Relaxed structures from a DFT study of these cases:
- an O vacancy with added N near the interface of amorphous Al2O3 on bixbyite In2O3(001)
- an O vacancy near the interface of amorphous Al2O3 on bixbyite In2O3(001)

They can include metastable forms and reference structures, such as a clean host or a free molecule. Learned potentials proposed many of the starting structures, and made any amorphous part.

A periodic cell (Al44In48NO137, net moment 1 μB), relaxed in r2SCAN:
230
Lattice="10.1571 0 0 0 10.1571 0 0 0 26.5713" pbc="T T T"
O 6.489 4.04 0.119
O 1.961 4.528 0.253
O 3.879 9.485 0.341
In 2.678 7.78 0.94
In 7.876 2.705 1.108
In 0.087 4.973 1.07
In 7.601 7.766 1.133
In 0.213 9.842 1.056
In 5.29 0.586 1.241
In 2.705 2.802 1.226
In 5.346 5.446 1.25
O 9.315 1.252 2.083
O 1.2 6.45 2.131
O 6.307 9.108 2.124
O 4.199 4.047 2.222
O 4.006 6.808 2.33
O 1.721 9.181 2.405
O 3.66 1.351 2.54
O 8.739 4.147 2.471
O 6.792 6.351 2.516
O 9.075 8.67 2.459
O 6.503 1.754 2.616
O 1.369 3.649 2.67
In 7.825 0.133 3.313
In 2.655 5.26 3.309
In 0.482 7.774 3.643
In 9.974 2.687 3.672
In 5.517 7.774 3.665
In 4.915 2.69 3.757
In 2.662 0.166 3.987
In 7.79 5.236 4.052
O 1.345 1.715 4.821
O 6.44 3.691 4.82
O 9.106 6.822 4.791
O 4.002 8.735 4.766
O 6.789 9.203 4.842
O 8.738 1.283 4.857
O 3.655 4.154 4.898
O 1.73 6.372 4.876
O 6.317 6.449 5.227
O 1.248 9.123 5.205
O 4.095 1.346 5.272
O 9.206 4.042 5.252
In 0.143 0.508 6.212
In 2.679 2.722 6.213
In 7.772 2.706 6.223
In 5.219 4.914 6.236
In 0.157 5.598 6.215
In 2.666 7.791 6.223
In 7.757 7.789 6.2
In 5.227 9.977 6.206
O 6.335 1.369 7.176
O 1.265 4.062 7.198
O 4.1 6.46 7.196
O 9.184 9.13 7.171
O 6.796 4.135 7.55
O 8.733 6.368 7.544
O 1.698 1.304 7.566
O 9.106 1.737 7.635
O 1.339 6.826 7.648
O 6.412 8.752 7.602
O 3.627 9.238 7.556
O 4.024 3.672 7.659
In 7.746 0.17 8.403
In 2.682 5.244 8.437
In 0.485 2.719 8.756
In 5.568 2.71 8.767
In 4.885 7.784 8.754
In 9.95 7.795 8.755
In 2.646 0.2 9.082
In 7.775 5.248 9.086
O 6.439 6.805 9.831
O 6.797 1.301 9.938
O 3.985 1.732 9.896
O 9.11 3.675 9.865
O 1.343 8.787 9.866
O 8.723 9.218 9.934
O 1.703 4.121 9.979
O 3.636 6.332 9.974
O 6.364 4.057 10.3
O 9.21 6.445 10.324
O 1.233 1.373 10.352
N 4.199 9.102 10.366
In 5.207 0.565 11.337
In 2.669 2.683 11.348
In 7.786 2.719 11.281
In 0.14 4.886 11.302
In 5.25 5.596 11.281
In 2.687 7.821 11.303
In 7.727 7.787 11.278
In 0.116 10.001 11.31
O 4.139 4.022 12.171
O 6.286 9.119 12.244
O 1.238 6.439 12.332
O 9.174 1.373 12.38
O 6.421 1.816 12.641
O 8.753 4.123 12.639
O 6.803 6.359 12.604
O 9.09 8.767 12.642
O 4.033 6.862 12.694
O 1.663 9.193 12.669
O 1.351 3.656 12.753
O 3.611 1.321 12.853
In 7.675 0.129 13.439
In 2.731 5.272 13.378
In 0.4 7.741 13.803
In 4.915 2.742 13.869
In 9.987 2.732 13.924
In 5.514 7.747 13.933
In 7.87 5.315 14.152
In 2.561 0.066 14.282
O 3.817 4.261 14.816
O 8.916 6.99 14.875
O 6.976 8.966 14.896
O 4.155 9.04 15.002
O 1.062 1.416 15.084
O 6.714 3.574 15.087
O 8.68 1.13 15.204
O 5.799 1.24 15.205
O 2.122 6.294 15.239
O 9.338 4.171 15.339
O 6.108 6.153 15.258
O 1.106 8.906 15.453
Al 7.249 2.003 15.788
Al 8.001 8.078 15.957
Al 4.777 0.134 16.093
Al 10.137 0.179 16.098
O 3.345 1.167 16.269
Al 6.029 4.745 16.26
Al 3.052 4.939 16.282
O 1.6 3.876 16.418
Al 1.917 2.095 16.727
Al 0.055 4.784 16.723
Al 1.673 7.322 16.659
O 9.136 9.069 16.931
O 4.632 4.097 17.121
O 0.116 6.515 17.203
O 7.467 4.877 17.393
O 7.066 7.604 17.364
O 0.63 1.085 17.535
O 7.304 2.061 17.555
O 2.858 6.136 17.631
O 5.578 9.894 17.586
O 1.467 8.514 18.026
O 9.766 3.942 18.319
Al 8.003 3.473 18.413
Al 7.594 6.319 18.405
Al 9.87 8.135 18.365
O 2.453 2.78 18.47
Al 4.173 3.203 18.558
Al 5.858 8.297 18.58
Al 6.516 0.812 18.715
O 4.146 8.002 18.985
Al 0.76 0.707 19.272
O 5.017 1.816 19.378
Al 1.097 3.591 19.355
Al 3.371 6.23 19.39
O 6.209 6.593 19.401
Al 2.601 8.721 19.355
O 8.904 6.952 19.453
O 6.821 9.407 19.603
O 9.746 9.536 19.614
O 6.934 3.911 19.72
O 4.288 4.569 19.655
O 2.462 0.274 19.765
O 7.724 1.448 20.036
O 0.306 2.194 20.17
O 1.883 4.874 20.267
O 2.109 7.324 20.296
Al 5.946 5.315 20.596
Al 8.24 9.835 20.661
Al 3.939 1.019 20.77
Al 6.494 2.568 20.913
O 4.294 6.269 21.215
Al 8.57 6.786 21.256
Al 3.692 4.25 21.42
O 3.107 2.483 21.511
Al 9.268 2.272 21.56
Al 1.665 6.171 21.637
O 5.544 1.226 21.732
O 7.312 5.679 21.736
O 5.452 3.947 21.787
O 7.903 8.374 21.799
O 3.745 9.502 21.771
O 9.174 0.542 22.017
O 10.056 6.121 22.002
O 7.764 2.952 22.103
Al 3.996 7.727 22.192
O 0.155 3.394 22.502
O 2.506 4.683 22.706
Al 1.835 2.862 22.813
O 1.498 0.979 22.939
O 2.404 7.36 22.859
Al 6.941 4.242 23.081
Al 2.941 0.004 23.198
Al 6.95 8.299 23.341
Al 0.011 0.085 23.397
Al 9.959 4.959 23.401
Al 5.74 1.194 23.476
O 5.225 7.748 23.488
O 0.115 8.58 23.949
O 6.909 10.028 23.978
O 4.117 0.929 24.12
O 6.172 2.738 24.162
O 8.435 4.674 24.169
O 6.127 5.398 24.166
O 7.955 7.378 24.435
Al 1.761 7.716 24.536
O 1.668 3.153 24.596
O 0.857 5.883 24.559
O 2.499 9.364 24.655
O 9.5 1.064 24.779
Al 4.837 6.372 24.884
Al 2.334 4.876 25.135
O 4.116 4.599 25.305
Al 7.493 5.798 25.262
Al 7.933 0.362 25.371
O 3.142 6.825 25.442
Al 9.455 7.778 25.389
Al 0.476 2.261 25.57
Al 5.277 3.285 25.571
Al 3.236 0.486 25.745
O 6.026 6.747 26.285
O 0.883 8.084 26.321
O 8.616 9.156 26.302
O 4.229 2.022 26.428
O 1.601 1.182 26.525
O 6.95 1.183 26.514
O 8.796 6.348 26.541
O 9.596 3.236 26.552

A periodic cell (Al44In48NO137, charge +1), relaxed in r2SCAN:
230
Lattice="10.1571 0 0 0 10.1571 0 0 0 26.5713" pbc="T T T"
O 6.5 4.047 0.12
O 1.974 4.537 0.266
O 3.888 9.489 0.35
In 2.693 7.783 0.943
In 7.887 2.711 1.104
In 0.097 4.984 1.066
In 7.612 7.77 1.138
In 0.228 9.842 1.061
In 5.303 0.589 1.244
In 2.718 2.806 1.23
In 5.359 5.451 1.255
O 9.327 1.255 2.085
O 1.215 6.455 2.141
O 6.317 9.111 2.14
O 4.215 4.052 2.229
O 4.022 6.819 2.348
O 1.739 9.184 2.422
O 8.756 4.151 2.472
O 6.806 6.355 2.526
O 9.091 8.672 2.469
O 3.68 1.353 2.554
O 6.52 1.756 2.622
O 1.391 3.654 2.68
In 7.837 0.132 3.309
In 2.671 5.267 3.305
In 0.509 7.782 3.649
In 9.99 2.689 3.656
In 5.537 7.776 3.676
In 4.934 2.69 3.756
In 2.687 0.166 3.995
In 7.812 5.238 4.048
O 1.359 1.715 4.811
O 6.456 3.695 4.823
O 9.133 6.825 4.796
O 4.035 8.738 4.818
O 8.752 1.28 4.857
O 3.677 4.163 4.902
O 1.765 6.379 4.891
O 6.816 9.205 4.862
O 6.345 6.452 5.239
O 1.291 9.12 5.235
O 4.115 1.342 5.297
O 9.227 4.04 5.253
In 0.15 0.507 6.187
In 2.692 2.738 6.189
In 7.79 2.701 6.203
In 5.236 4.923 6.231
In 0.185 5.603 6.199
In 2.709 7.787 6.248
In 7.787 7.785 6.205
In 5.257 9.968 6.226
O 6.361 1.359 7.187
O 1.29 4.078 7.2
O 4.143 6.467 7.229
O 9.223 9.126 7.187
O 1.694 1.324 7.531
O 6.814 4.119 7.542
O 8.776 6.362 7.548
O 9.113 1.738 7.637
O 6.453 8.744 7.631
O 4.036 3.673 7.665
O 1.377 6.832 7.662
O 3.694 9.214 7.69
In 7.779 0.163 8.401
In 2.713 5.254 8.442
In 0.49 2.742 8.724
In 5.585 2.703 8.732
In 4.953 7.777 8.819
In 10.003 7.787 8.755
In 2.599 0.233 9.035
In 7.811 5.207 9.055
O 6.479 6.699 9.811
O 6.805 1.283 9.95
O 3.953 1.704 9.853
O 9.127 3.667 9.871
O 1.464 8.781 9.906
O 8.765 9.193 9.934
O 1.715 4.127 9.981
O 3.653 6.35 9.994
O 1.213 1.375 10.332
O 6.369 3.998 10.309
O 9.246 6.439 10.315
N 4.644 8.911 10.773
In 7.731 7.712 11.232
In 5.161 0.72 11.311
In 2.644 2.684 11.334
In 7.81 2.699 11.274
In 0.146 4.886 11.302
In 5.252 5.54 11.285
In 0.126 9.986 11.3
In 2.769 7.82 11.374
O 5.824 8.785 11.855
O 4.159 3.948 12.18
O 9.206 1.371 12.386
O 1.222 6.435 12.355
O 8.744 4.103 12.638
O 6.797 6.338 12.608
O 8.988 8.78 12.616
O 6.452 1.704 12.663
O 1.336 3.639 12.746
O 4.001 6.727 12.744
O 1.628 9.181 12.675
O 3.595 1.307 12.845
In 2.682 5.216 13.412
In 7.741 0.172 13.479
In 0.363 7.733 13.8
In 4.89 2.707 13.907
In 9.99 2.743 13.941
In 5.421 7.644 13.959
In 7.851 5.291 14.155
In 2.529 0.055 14.295
O 6.947 8.9 14.73
O 3.772 4.204 14.833
O 8.889 6.98 14.856
O 4.137 9.024 14.992
O 1.032 1.408 15.084
O 6.681 3.547 15.084
O 8.654 1.116 15.221
O 5.793 1.202 15.211
O 9.305 4.16 15.343
O 6.085 6.113 15.266
O 2.126 6.278 15.256
O 1.074 8.903 15.435
Al 7.224 1.993 15.813
Al 7.954 8.075 15.913
Al 4.742 0.118 16.098
Al 10.127 0.163 16.11
O 3.315 1.155 16.24
Al 6.02 4.717 16.286
Al 3.031 4.911 16.304
O 1.563 3.86 16.408
Al 1.895 2.089 16.74
Al 0.02 4.764 16.738
Al 1.654 7.277 16.684
O 9.09 9.06 16.899
O 4.614 4.077 17.13
O 0.08 6.499 17.189
O 7.028 7.596 17.324
O 7.462 4.86 17.394
O 0.615 1.07 17.539
O 7.279 2.056 17.565
O 5.568 9.88 17.571
O 2.825 6.102 17.651
O 1.437 8.497 18.015
O 9.75 3.927 18.328
Al 7.989 3.455 18.438
Al 7.579 6.322 18.384
Al 9.835 8.141 18.356
O 2.433 2.78 18.463
Al 4.156 3.193 18.58
Al 5.832 8.282 18.577
Al 6.488 0.801 18.725
O 4.117 7.993 18.963
Al 0.74 0.707 19.287
O 4.985 1.79 19.37
Al 1.085 3.592 19.369
Al 3.343 6.216 19.41
O 6.19 6.583 19.375
O 8.88 6.958 19.439
Al 2.576 8.713 19.35
O 6.801 9.392 19.597
O 9.717 9.539 19.598
O 6.906 3.904 19.722
O 4.273 4.56 19.669
O 2.439 0.265 19.764
O 7.696 1.441 20.029
O 0.293 2.195 20.18
O 1.869 4.882 20.265
O 2.09 7.326 20.302
Al 5.937 5.319 20.596
Al 8.22 9.838 20.662
Al 3.929 1.01 20.78
Al 6.495 2.569 20.928
O 4.291 6.278 21.209
Al 8.566 6.79 21.254
Al 3.697 4.242 21.437
O 3.103 2.481 21.512
Al 9.283 2.276 21.591
Al 1.659 6.174 21.649
O 5.54 1.229 21.736
O 7.306 5.684 21.726
O 5.452 3.951 21.797
O 7.897 8.377 21.799
O 3.74 9.506 21.773
O 9.173 0.541 22.016
O 10.049 6.124 22.005
O 7.771 2.959 22.103
Al 3.996 7.73 22.199
O 0.163 3.4 22.521
O 2.508 4.685 22.706
Al 1.842 2.863 22.828
O 1.496 0.98 22.943
O 2.406 7.361 22.865
Al 6.943 4.247 23.087
Al 2.94 0.006 23.207
Al 6.951 8.302 23.348
Al 0.011 0.082 23.401
Al 9.959 4.967 23.411
Al 5.74 1.196 23.483
O 5.226 7.752 23.493
O 0.12 8.58 23.956
O 6.912 10.032 23.982
O 4.116 0.934 24.124
O 6.176 2.741 24.164
O 8.436 4.678 24.172
O 6.131 5.407 24.169
O 7.959 7.384 24.441
Al 1.766 7.718 24.544
O 1.684 3.152 24.609
O 0.864 5.883 24.566
O 2.504 9.365 24.665
O 9.505 1.066 24.782
Al 4.841 6.377 24.892
Al 2.342 4.878 25.146
O 4.124 4.604 25.311
Al 7.496 5.802 25.267
Al 7.938 0.364 25.376
Al 9.458 7.783 25.396
O 3.147 6.83 25.453
Al 0.485 2.26 25.575
Al 5.285 3.289 25.575
Al 3.243 0.489 25.752
O 6.032 6.754 26.293
O 0.888 8.087 26.332
O 8.622 9.16 26.31
O 4.238 2.025 26.436
O 1.609 1.183 26.536
O 6.958 1.188 26.519
O 8.803 6.351 26.546
O 9.609 3.242 26.555

A periodic cell (Al44In48NO137, charge +2, net moment 1 μB), relaxed in r2SCAN:
230
Lattice="10.1571 0 0 0 10.1571 0 0 0 26.5713" pbc="T T T"
O 6.502 4.032 0.113
O 1.974 4.535 0.258
O 3.878 9.47 0.339
In 2.684 7.763 0.917
In 0.084 4.972 1.027
In 0.215 9.824 1.031
In 7.881 2.695 1.084
In 7.587 7.75 1.11
In 5.294 0.57 1.219
In 2.706 2.786 1.197
In 5.335 5.427 1.224
O 9.316 1.232 2.073
O 1.194 6.429 2.121
O 6.299 9.091 2.124
O 4.204 4.028 2.213
O 3.998 6.79 2.329
O 1.714 9.159 2.401
O 3.664 1.33 2.536
O 8.748 4.133 2.46
O 6.781 6.334 2.512
O 9.062 8.652 2.451
O 6.506 1.738 2.606
O 1.384 3.619 2.658
In 7.818 0.115 3.27
In 2.65 5.234 3.261
In 9.976 2.672 3.622
In 0.471 7.753 3.602
In 5.51 7.752 3.637
In 4.914 2.661 3.72
In 2.652 0.148 3.956
In 7.793 5.22 4.017
O 8.719 1.268 4.834
O 1.336 1.697 4.798
O 6.444 3.661 4.801
O 9.111 6.802 4.786
O 4.008 8.721 4.771
O 6.792 9.199 4.839
O 3.65 4.121 4.88
O 1.717 6.32 4.857
O 9.21 4.021 5.239
O 6.316 6.438 5.233
O 1.241 9.093 5.199
O 4.088 1.326 5.287
In 0.097 0.49 6.133
In 2.652 7.73 6.143
In 7.772 7.788 6.149
In 2.676 2.713 6.176
In 7.786 2.688 6.183
In 5.224 4.856 6.169
In 0.15 5.571 6.186
In 5.237 9.97 6.172
O 4.067 6.354 7.133
O 6.345 1.352 7.19
O 1.269 4.043 7.21
O 9.184 9.124 7.188
O 1.642 1.282 7.491
O 6.825 4.142 7.525
O 8.712 6.354 7.536
O 9.092 1.731 7.636
O 1.326 6.817 7.644
O 6.426 8.757 7.595
O 3.643 9.072 7.586
O 4.036 3.655 7.678
In 7.756 0.179 8.42
In 2.666 5.237 8.422
In 4.951 7.632 8.547
In 0.477 2.717 8.734
In 5.661 2.754 8.713
In 9.887 7.74 8.733
In 2.311 10.106 8.857
In 7.774 5.244 9.08
O 3.916 1.875 9.77
O 6.404 6.839 9.839
O 9.115 3.667 9.868
O 3.633 6.579 9.928
O 1.293 8.649 9.94
N 3.99 0.517 10.007
O 6.776 1.329 9.98
O 1.728 4.149 10.007
O 8.721 9.21 9.953
O 1.214 1.343 10.306
O 6.364 4.088 10.301
O 9.181 6.423 10.336
In 7.801 2.735 11.301
In 0.105 4.857 11.319
In 5.236 5.616 11.295
In 7.752 7.763 11.312
In 0.102 10.005 11.347
In 2.594 2.67 11.403
In 2.525 7.687 11.38
In 5.366 0.581 11.567
O 4.096 4.038 12.145
O 6.295 9.078 12.269
O 9.18 1.365 12.403
O 1.169 6.39 12.398
O 6.777 6.357 12.619
O 1.712 9.188 12.645
O 6.499 1.868 12.744
O 8.733 4.123 12.657
O 3.997 6.877 12.67
O 9.119 8.744 12.672
O 3.645 1.333 12.839
O 1.313 3.638 12.774
In 2.702 5.243 13.422
In 7.745 0.095 13.52
In 4.919 2.753 13.941
In 0.391 7.709 13.899
In 9.964 2.727 13.979
In 5.495 7.713 13.99
In 7.842 5.296 14.187
In 2.552 0.068 14.318
O 3.776 4.228 14.824
O 8.88 6.973 14.896
O 6.974 8.936 14.915
O 4.159 9.04 14.988
O 1.054 1.417 15.089
O 6.697 3.567 15.123
O 8.677 1.127 15.234
O 5.8 1.217 15.213
O 2.128 6.312 15.245
O 6.063 6.111 15.269
O 9.317 4.171 15.355
O 1.098 8.938 15.444
Al 7.236 1.994 15.82
Al 7.998 8.066 16.001
Al 4.774 0.119 16.112
Al 10.141 0.173 16.134
O 3.336 1.158 16.238
Al 6.047 4.737 16.328
Al 3.055 4.904 16.32
O 1.583 3.868 16.409
Al 1.691 7.265 16.728
Al 1.917 2.094 16.754
Al 0.033 4.759 16.759
O 9.14 9.056 16.948
O 4.623 4.074 17.126
O 0.115 6.493 17.206
O 7.489 4.858 17.422
O 7.055 7.569 17.379
O 0.638 1.078 17.552
O 7.29 2.052 17.57
O 5.577 9.873 17.593
O 2.857 6.102 17.653
O 1.471 8.497 18.031
O 9.771 3.917 18.344
Al 7.601 6.302 18.442
Al 9.874 8.132 18.398
O 2.454 2.785 18.466
Al 8.01 3.435 18.463
Al 4.178 3.193 18.588
Al 5.855 8.276 18.607
Al 6.506 0.798 18.734
O 4.139 7.982 18.985
Al 0.762 0.702 19.3
O 5.006 1.794 19.377
Al 1.105 3.581 19.389
Al 3.374 6.217 19.425
O 6.209 6.584 19.422
Al 2.602 8.712 19.376
O 8.914 6.944 19.469
O 6.822 9.395 19.612
O 9.748 9.531 19.625
O 6.924 3.907 19.735
O 4.293 4.561 19.67
O 2.463 0.268 19.767
O 7.721 1.449 20.026
O 0.312 2.186 20.193
O 1.897 4.862 20.293
O 2.098 7.31 20.301
Al 5.947 5.309 20.622
Al 8.238 9.83 20.674
Al 3.944 1.008 20.782
Al 6.503 2.562 20.931
O 4.292 6.262 21.225
Al 8.578 6.778 21.279
Al 3.697 4.239 21.443
O 3.111 2.474 21.516
Al 9.289 2.267 21.596
O 5.552 1.214 21.732
Al 1.666 6.164 21.656
O 5.456 3.937 21.803
O 7.317 5.672 21.751
O 7.907 8.367 21.806
O 3.746 9.489 21.768
O 9.173 0.534 22.024
O 10.06 6.107 22.016
O 7.777 2.946 22.109
Al 4.001 7.719 22.205
O 0.171 3.387 22.529
O 2.522 4.673 22.738
Al 1.85 2.848 22.833
O 1.498 0.967 22.938
O 2.407 7.353 22.864
Al 6.947 4.228 23.093
Al 2.938 10.145 23.198
Al 6.952 8.286 23.346
Al 0.015 0.065 23.398
Al 9.959 4.95 23.416
Al 5.74 1.177 23.479
O 5.228 7.735 23.498
O 0.116 8.56 23.948
O 6.909 10.012 23.979
O 4.116 0.914 24.117
O 6.178 2.72 24.163
O 8.438 4.655 24.181
O 6.125 5.382 24.174
O 7.955 7.359 24.436
Al 1.76 7.704 24.535
O 1.692 3.131 24.616
O 0.857 5.872 24.573
O 2.494 9.352 24.656
O 9.506 1.044 24.782
Al 4.843 6.37 24.884
Al 2.346 4.865 25.131
O 4.129 4.597 25.339
Al 7.494 5.779 25.263
Al 7.936 0.345 25.365
O 3.145 6.819 25.441
Al 9.456 7.758 25.383
Al 0.482 2.24 25.564
Al 5.286 3.275 25.566
Al 3.238 0.47 25.738
O 6.03 6.745 26.289
O 0.88 8.07 26.324
O 8.616 9.137 26.299
O 4.237 2.007 26.425
O 1.604 1.164 26.53
O 6.958 1.163 26.515
O 9.608 3.219 26.548
O 8.796 6.331 26.542

A periodic cell (Al44In48NO137, charge +2, net moment 1 μB), relaxed in r2SCAN:
230
Lattice="10.1571 0 0 0 10.1571 0 0 0 26.5713" pbc="T T T"
O 6.694 4.12 0.059
O 2.121 4.543 0.161
O 3.899 9.352 0.317
In 0.183 4.952 0.989
In 2.638 7.721 0.958
In 0.217 9.793 1.058
In 7.955 2.711 1.155
In 2.751 2.768 1.175
In 5.302 5.403 1.166
In 7.621 7.715 1.169
In 5.267 0.501 1.282
O 9.326 1.224 2.07
O 1.216 6.408 2.114
O 6.327 9.073 2.134
O 4.255 3.98 2.199
O 4.001 6.753 2.312
O 1.726 9.133 2.41
O 3.671 1.302 2.544
O 8.818 4.152 2.47
O 6.762 6.288 2.494
O 9.091 8.639 2.464
O 6.528 1.719 2.584
O 1.411 3.62 2.595
In 7.846 0.109 3.32
In 2.686 5.213 3.298
In 0.5 7.736 3.644
In 4.943 2.648 3.75
In 10.02 2.684 3.659
In 5.522 7.718 3.659
In 2.672 0.135 3.989
In 7.807 5.209 4.029
O 8.766 1.27 4.844
O 1.37 1.706 4.809
O 6.466 3.656 4.808
O 9.122 6.795 4.782
O 4.022 8.702 4.767
O 6.806 9.174 4.833
O 3.682 4.121 4.89
O 1.75 6.337 4.861
O 9.232 4.021 5.244
O 6.339 6.42 5.226
O 1.267 9.101 5.206
O 4.113 1.319 5.275
In 0.156 0.495 6.196
In 2.703 2.705 6.209
In 7.8 2.689 6.213
In 5.247 4.875 6.224
In 0.171 5.577 6.209
In 2.681 7.764 6.208
In 7.786 7.771 6.183
In 5.257 9.958 6.191
O 6.359 1.349 7.176
O 1.292 4.053 7.2
O 4.115 6.415 7.185
O 9.206 9.118 7.17
O 1.709 1.294 7.548
O 6.816 4.114 7.547
O 8.752 6.355 7.541
O 9.126 1.728 7.634
O 1.358 6.817 7.643
O 6.447 8.741 7.588
O 3.657 9.197 7.575
O 4.037 3.642 7.689
In 7.774 0.164 8.4
In 2.696 5.244 8.434
In 0.498 2.724 8.743
In 4.941 7.741 8.684
In 9.965 7.782 8.747
In 5.599 2.687 8.76
In 2.62 0.176 9.045
In 7.787 5.24 9.078
O 6.449 6.797 9.832
O 6.813 1.294 9.948
O 4.013 1.615 9.921
O 9.132 3.68 9.867
O 1.375 8.776 9.881
O 8.751 9.213 9.932
O 1.74 4.132 9.987
O 3.637 6.429 9.973
O 1.246 1.375 10.334
O 6.361 4.057 10.299
O 9.22 6.446 10.322
N 4.24 9.04 10.37
In 7.805 2.739 11.283
In 0.144 4.889 11.308
In 5.26 5.611 11.294
In 7.744 7.785 11.276
In 0.111 10.02 11.315
In 5.235 0.619 11.383
In 2.664 2.676 11.356
In 2.628 7.806 11.357
O 4.128 4.037 12.163
O 6.25 9.146 12.2
O 9.183 1.395 12.38
O 1.216 6.448 12.357
O 6.437 1.849 12.647
O 6.793 6.396 12.617
O 9.074 8.783 12.647
O 8.753 4.148 12.653
O 4.016 6.873 12.696
O 1.652 9.217 12.672
O 3.622 1.333 12.849
O 1.352 3.662 12.757
In 7.686 0.159 13.442
In 2.711 5.277 13.404
In 0.384 7.758 13.837
In 4.917 2.784 13.873
In 9.979 2.766 13.949
In 5.473 7.753 13.961
In 7.868 5.336 14.175
In 2.527 0.107 14.299
O 3.849 4.32 14.832
O 8.907 7.007 14.903
O 6.957 8.978 14.851
O 4.135 9.093 15.005
O 1.049 1.462 15.109
O 6.707 3.605 15.074
O 8.663 1.153 15.2
O 5.79 1.284 15.181
O 2.099 6.332 15.241
O 6.096 6.177 15.271
O 9.343 4.197 15.377
O 1.087 8.957 15.445
Al 7.242 2.038 15.79
Al 7.971 8.108 15.944
Al 4.748 0.211 16.076
Al 10.119 0.214 16.116
O 3.322 1.228 16.296
Al 5.999 4.753 16.257
Al 3.072 4.992 16.304
O 1.618 3.936 16.453
Al 1.697 7.363 16.674
Al 1.888 2.148 16.773
Al 0.058 4.812 16.772
O 9.101 9.093 16.921
O 4.616 4.116 17.157
O 0.154 6.543 17.252
O 7.018 7.647 17.346
O 7.452 4.896 17.377
O 5.619 9.991 17.526
O 0.586 1.133 17.556
O 7.305 2.117 17.551
O 3.006 6.262 17.598
O 1.416 8.586 17.992
Al 9.821 8.14 18.342
Al 7.999 3.515 18.435
O 9.77 3.991 18.388
Al 7.445 6.328 18.387
O 2.397 2.832 18.532
Al 5.846 8.436 18.488
Al 4.122 3.242 18.598
Al 6.508 0.881 18.704
O 4.158 8.226 18.957
O 5.937 6.526 19.246
Al 0.704 0.732 19.293
Al 3.752 6.426 19.303
Al 2.55 8.773 19.304
O 4.983 1.846 19.379
O 8.75 6.967 19.435
Al 1.068 3.601 19.485
O 6.809 9.441 19.575
O 9.713 9.53 19.626
O 6.887 3.963 19.713
O 4.173 4.6 19.711
O 2.402 0.299 19.777
O 7.685 1.483 20.017
O 2.155 7.263 20.12
O 0.251 2.194 20.23
Al 5.865 5.308 20.608
O 1.789 4.724 20.654
Al 8.204 9.885 20.651
Al 3.906 1.02 20.763
Al 6.474 2.587 20.902
O 4.35 6.361 21.2
Al 8.46 6.82 21.24
Al 1.502 6.319 21.45
O 3.065 2.433 21.536
Al 3.59 4.228 21.492
O 5.534 1.215 21.713
Al 9.284 2.307 21.656
O 5.405 3.94 21.784
O 7.179 5.761 21.754
O 7.864 8.419 21.791
O 3.701 9.495 21.76
O 9.115 0.567 22.046
O 9.948 6.155 21.963
O 7.759 3.028 22.07
Al 3.955 7.744 22.185
O 0.185 3.391 22.633
O 2.318 7.304 22.744
Al 1.881 2.798 22.928
O 1.452 0.924 22.971
Al 6.827 4.229 23.079
O 2.805 4.463 23.085
Al 2.904 10.133 23.193
Al 6.965 8.335 23.34
Al 10.115 0.05 23.404
Al 5.699 1.167 23.45
Al 9.873 4.977 23.391
O 5.217 7.832 23.481
O 0.055 8.536 23.945
O 6.891 10.036 23.998
O 4.093 0.874 24.128
O 6.17 2.708 24.125
O 8.311 4.707 24.131
O 5.908 5.343 24.253
O 0.849 5.81 24.504
O 7.861 7.33 24.454
Al 1.71 7.602 24.479
O 2.521 9.233 24.612
O 1.742 2.986 24.703
O 9.479 1.029 24.804
Al 2.466 4.772 24.946
Al 4.905 6.676 24.867
O 3.177 6.67 25.264
Al 7.894 0.392 25.39
Al 7.422 5.696 25.366
Al 9.386 7.76 25.388
Al 0.498 2.161 25.599
O 4.29 4.387 25.599
Al 3.233 0.367 25.74
Al 5.526 3.015 25.724
O 6.018 6.806 26.306
O 0.872 8.003 26.289
O 8.565 9.165 26.319
O 6.87 1.357 26.421
O 1.61 1.057 26.55
O 4.268 1.88 26.471
O 8.792 6.322 26.537
O 9.667 3.212 26.553
